Relaxed surfaces of NaBa2B17C (Cm)

Miller indices refer to the conventional cell with roughly a = 10.2 Å, b = 6.0 Å, c = 7.3 Å, beta = 91.2°. A slab's termination, or an adsorbate's site, needn't be the most stable one. Unless it was free, the lattice is the bulk crystal's, which may come from another functional.

A (001) slab (34 B, 4 Ba, 2 C and 2 Na atoms), relaxed in r2SCAN with the first 14 atoms held:
42
Lattice="5.9342 0 0 2.9161 5.1683 0 0 0 28.9448" pbc="T T F"
B 5.691 2.291 12.697
B 4.791 3.831 12.697
B 6.553 3.827 12.74
Ba 2.745 1.603 13.235
B 5.708 0.885 13.728
B 3.576 4.537 13.728
B 7.756 4.529 13.771
B 0.679 0.396 15.174
B 4.869 0.397 15.219
B 2.739 4.046 15.219
Ba 5.693 3.325 15.652
B 1.878 1.097 16.173
B 3.631 1.098 16.212
B 2.74 2.622 16.212
Ba 5.821 3.399 8.206
B 0.714 0.417 8.318
B 5.022 0.368 8.307
B 2.788 4.193 8.307
B 2.012 1.175 8.923
B 3.75 1.194 8.961
B 2.883 2.679 8.961
C 3.669 2.143 10.34
B 2.846 0.65 10.367
B 1.965 2.159 10.367
Na 8.689 5.074 11.007
B 4.831 2.821 11.247
B 6.622 2.841 11.291
B 5.728 4.371 11.291
B 2.716 0.573 17.616
B 1.834 2.084 17.616
C 3.541 2.068 17.585
Na 8.653 5.053 17.972
B 4.698 2.744 18.497
B 6.485 2.762 18.535
B 5.592 4.291 18.535
B 5.539 2.238 19.958
B 4.671 3.724 19.958
B 6.428 3.754 19.985
B 7.729 4.513 20.582
B 5.682 0.746 20.653
B 3.442 4.582 20.653
Ba 2.625 1.533 20.752

A (010) slab (68 B, 8 Ba, 4 C and 4 Na atoms), relaxed in r2SCAN:
84
Lattice="7.2759 0 0 0.213 10.2467 0 0 0 26.561" pbc="T T F"
B 5.408 1.155 7.938
B 2.81 4.579 7.949
B 6.693 2.088 7.997
B 0.611 8.2 8.034
B 1.921 9.08 7.965
B 4.149 5.473 8.051
Ba 2.43 1.697 8.503
Ba 4.898 8.572 8.586
Na 0.216 4.996 8.7
B 5.351 2.697 8.783
B 4.359 4.038 8.787
B 2.899 6.191 8.808
B 1.958 7.572 8.817
C 6.74 0.734 8.895
B 0.55 9.661 8.89
B 5.397 1.19 9.723
B 6.788 2.214 9.733
B 3.009 4.686 9.711
B 4.46 5.608 9.721
B 0.569 8.105 9.797
B 1.959 9.094 9.76
B 4.34 0.488 10.89
B 0.506 2.973 10.89
B 1.923 4.005 10.911
B 5.475 6.317 10.906
B 6.863 7.342 10.941
B 3.062 9.797 10.891
Na 0.017 0.018 11.805
B 2.91 1.069 11.761
B 1.925 2.482 11.773
Ba 4.846 3.411 11.796
B 0.475 4.518 11.785
C 6.827 5.871 11.797
Ba 2.499 6.881 11.812
B 5.443 7.82 11.792
B 4.487 9.227 11.766
B 4.348 0.484 12.646
B 3.052 9.798 12.643
B 0.485 2.956 12.658
B 1.91 4.002 12.687
B 5.456 6.303 12.679
B 6.869 7.336 12.683
B 5.349 1.18 13.882
B 6.763 2.213 13.878
B 2.946 4.675 13.918
B 4.454 5.607 13.915
B 0.592 8.079 13.903
B 2.017 9.125 13.874
Ba 2.392 1.757 14.749
C 6.72 0.748 14.764
B 5.336 2.696 14.769
B 4.381 4.103 14.795
Na 0.123 5.141 14.756
B 3.017 6.192 14.8
B 2.031 7.605 14.788
Ba 4.953 8.534 14.765
B 0.581 9.641 14.776
B 6.756 2.219 15.62
B 2.029 9.128 15.65
B 5.369 1.193 15.655
B 2.956 4.673 15.67
B 4.446 5.611 15.671
B 0.612 8.097 15.671
B 4.353 0.485 16.84
B 0.462 2.982 16.764
B 1.852 3.97 16.801
B 5.503 6.313 16.838
B 6.894 7.337 16.828
B 3.115 9.81 16.85
B 1.852 2.448 17.744
B 0.443 4.538 17.671
C 6.847 5.857 17.666
B 2.792 1.068 17.753
B 5.458 7.82 17.778
B 4.465 9.162 17.774
Na 0.323 10.119 17.861
Ba 4.792 3.449 17.975
Ba 2.536 6.82 18.058
B 4.042 0.35 18.51
B 0.504 3.077 18.527
B 1.814 3.957 18.596
B 5.515 6.279 18.623
B 6.8 7.211 18.564
B 2.917 9.702 18.612

A (001) slab (34 B, 4 Ba, 2 C and 2 Na atoms), relaxed in r2SCAN with the first 14 atoms held:
42
Lattice="5.9342 0 0 2.9161 5.1683 0 0 0 28.9778" pbc="T T F"
B 0.679 0.396 12.766
B 4.869 0.397 12.811
B 2.739 4.046 12.811
Ba 5.693 3.325 13.243
B 1.878 1.097 13.764
B 3.631 1.098 13.803
B 2.74 2.622 13.803
B 2.716 0.571 15.199
B 1.831 2.085 15.199
C 3.542 2.068 15.174
Na 8.59 5.016 15.759
B 4.702 2.746 16.114
B 6.492 2.764 16.161
B 5.598 4.296 16.161
C 3.541 2.068 8.14
B 2.963 0.709 8.159
B 2.074 2.232 8.159
Na 8.69 5.075 8.535
B 4.811 2.809 8.802
B 6.585 2.806 8.801
B 5.68 4.356 8.801
B 5.694 2.289 10.26
B 4.792 3.835 10.26
B 6.548 3.824 10.301
Ba 2.749 1.605 10.931
B 5.713 0.889 11.31
B 3.582 4.539 11.31
B 7.758 4.53 11.344
B 5.562 2.216 17.576
B 4.663 3.756 17.576
B 6.423 3.751 17.616
Ba 2.62 1.53 18.03
B 5.576 0.809 18.594
B 7.618 4.449 18.635
B 3.445 4.458 18.594
B 0.558 0.326 20.068
B 4.721 0.288 20.098
B 2.571 3.97 20.098
B 1.837 1.073 20.783
Ba 5.59 3.264 20.823
B 3.497 1.143 20.869
B 2.714 2.484 20.869

A (40-1) slab (85 B, 10 Ba, 5 C and 5 Na atoms), relaxed in r2SCAN with the first 39 atoms held:
105
Lattice="5.9851 0 0 -2.9925 15.3269 0 0 0 26.6065" pbc="T T F"
B 2.993 3.758 11.343
B 2.101 5.282 11.336
B 3.884 5.282 11.336
B 2.993 14.074 11.33
B 0.88 0.295 11.395
B 5.105 0.295 11.395
B 0 8.968 11.41
B -0.877 10.474 11.393
B 0.877 10.474 11.393
B 0 0.726 12.838
B 2.106 4.292 12.804
B 3.879 4.292 12.804
B 2.993 5.801 12.764
B -0.883 9.482 12.835
B 0.883 9.482 12.835
C 0 10.913 12.795
B -2.114 14.511 12.785
B 2.114 14.511 12.785
Ba 2.993 1.394 13.336
Ba 0 6.495 13.287
Na 2.993 11.695 13.296
B 0 2.111 13.842
B 0.877 3.617 13.825
B 5.108 3.617 13.825
B 2.993 7.217 13.762
B 2.113 8.765 13.827
B 3.872 8.765 13.827
B 0 12.227 13.775
B -0.892 13.751 13.768
B 0.892 13.751 13.768
C 0 4.056 15.227
B 2.114 7.654 15.217
B 3.871 7.654 15.217
B -0.887 12.762 15.236
B 0.887 12.762 15.236
B 0 14.27 15.196
B 0.883 2.625 15.267
B 5.102 2.625 15.267
B 2.993 9.196 15.27
B 0 14.318 8.099
B -0.002 4.154 8.209
Ba 2.992 4.926 8.177
B 2.13 8.029 8.223
B 3.854 8.029 8.223
C 2.992 9.221 8.226
B -0.894 13.016 8.191
B 0.894 13.017 8.191
Ba 2.993 15.182 8.196
B 0.831 2.819 8.375
B 5.151 2.821 8.374
Na 0.001 10.008 8.575
B 0 5.687 8.845
B -0.886 7.175 8.915
B 0.886 7.175 8.915
B 2.992 10.621 8.933
B -2.08 12.094 8.879
B 2.08 12.094 8.879
B 2.993 0.491 8.956
B 2.109 2.001 9.018
B 3.874 2.001 9.018
B -0.885 6.061 10.328
B 0.884 6.061 10.328
B 2.993 12.669 10.343
B 2.112 0.968 10.42
B 3.873 0.968 10.42
C 2.992 2.401 10.406
B 0 7.6 10.4
B -2.106 11.163 10.391
B 2.105 11.163 10.391
Na -0.001 3.232 11.006
Ba 2.992 8.248 11.004
Ba 0 13.358 10.96
Na 3.001 4.852 15.61
Ba 2.993 14.982 15.592
Ba 0.001 9.866 15.678
B 2.991 0.331 16.209
B 0.004 5.393 16.164
B -0.883 6.929 16.176
B 0.889 6.931 16.173
B -2.116 12.076 16.232
B 2.109 12.076 16.235
B 2.102 1.875 16.302
B 3.879 1.862 16.29
B 2.983 10.569 16.285
B -0.887 5.931 17.621
B 0.916 5.924 17.608
C 2.977 12.547 17.607
B 3.872 0.712 17.692
B 2.12 0.757 17.701
B 0.008 7.43 17.652
B -2.114 11.097 17.728
B 2.118 11.12 17.744
B 2.983 2.265 17.783
Na -0.016 13.148 18.086
B 2.149 5.063 18.255
B 3.874 5.064 18.267
B 3.214 13.876 18.289
B 5.26 0.129 18.379
Ba 2.998 8.164 18.406
B 0.025 8.972 18.415
B 3.021 3.771 18.501
B -0.806 10.39 18.473
B 0.822 10.378 18.498
B -2.169 15.294 18.545
Ba 0.037 3.009 18.577

A (221) slab (85 B, 10 Ba, 5 C and 5 Na atoms), relaxed in r2SCAN with the first 39 atoms held:
105
Lattice="5.9342 0 0 2.7571 15.491 0 0 0 26.5765" pbc="T T F"
B 5.821 0.881 11.308
B 6.594 9.711 11.344
B 7.72 14.829 11.309
B 3.576 14.868 11.343
B 2.009 4.556 11.381
B 3.761 4.592 11.395
B 2.846 6.084 11.379
B 4.84 9.754 11.352
B 5.757 11.281 11.396
B 0.749 0.394 12.765
B 4.922 0.352 12.754
B 2.871 4.069 12.827
C 3.673 5.547 12.777
B 1.962 5.564 12.801
B 5.708 9.19 12.768
B 6.613 10.717 12.806
B 4.869 10.759 12.823
B 2.682 14.341 12.781
Ba 5.824 3.301 13.294
Ba 2.745 8.481 13.274
Na 5.674 13.716 13.32
B 4.833 6.196 13.736
B 5.691 7.739 13.734
B 1.952 1.121 13.779
B 3.706 1.078 13.771
B 2.869 2.647 13.823
B 6.623 6.235 13.77
B 7.813 11.414 13.808
B 3.631 11.45 13.822
B 2.716 12.942 13.806
B 2.821 0.557 15.195
B 1.982 2.126 15.249
B 3.725 2.084 15.233
B 5.728 5.708 15.208
B 4.791 7.21 15.181
B 6.553 7.252 15.192
C 3.542 12.405 15.204
B 7.766 12.422 15.228
B 2.74 10.927 15.254
B 2.057 2.061 7.995
B 2.775 11.043 8.088
B 2.724 0.679 8.234
B 3.597 2.289 8.175
Ba 2.831 5.18 8.211
Ba 5.75 10.176 8.202
B 3.673 12.351 8.185
B 7.894 12.398 8.224
B 5.862 5.894 8.334
B 5.04 7.282 8.338
C 6.535 7.234 8.389
Na 2.797 15.4 8.519
B 0.785 2.824 8.892
B 4.969 2.827 8.897
B 5.897 4.349 8.908
B 3.657 8.025 8.917
B 2.744 9.508 8.877
B 4.888 13.209 8.901
B 6.663 13.252 8.926
B 5.785 14.724 8.945
B 1.871 7.96 8.979
B 5.835 2.299 10.337
B 3.639 9.053 10.343
B 0.816 3.831 10.355
B 4.992 3.855 10.381
B 2.824 7.504 10.386
B 1.879 9.02 10.354
B 5.76 12.698 10.38
B 4.856 14.214 10.372
C 6.554 14.179 10.364
Ba 2.872 1.636 10.978
Na 5.822 6.899 11.001
Ba 2.777 11.92 10.967
Na 2.823 5.098 15.6
Ba 5.697 10.141 15.629
Ba 8.553 15.357 15.604
B 4.702 13.059 16.143
B 0.74 2.785 16.229
B 4.923 2.754 16.228
B 5.751 4.288 16.203
B 1.82 8.002 16.221
B 3.586 7.978 16.209
B 6.481 13.077 16.188
B 5.557 14.601 16.166
B 2.74 9.53 16.252
C 0.677 3.776 17.559
B 4.893 3.774 17.639
B 5.552 12.556 17.637
B 4.653 14.038 17.646
B 5.8 2.293 17.689
B 2.682 7.469 17.668
B 1.849 8.992 17.703
B 3.595 9.017 17.697
B 6.438 14.083 17.655
B 1.93 4.503 18.138
Na 2.627 11.912 18.126
B 3.552 4.554 18.268
B 2.736 5.915 18.252
Ba 2.829 1.612 18.433
Ba 5.709 6.658 18.388
B 4.974 9.531 18.42
B 5.886 11.143 18.384
B 3.459 14.927 18.365
B 7.643 14.975 18.364
B 5.799 0.774 18.504
B 6.51 9.736 18.609
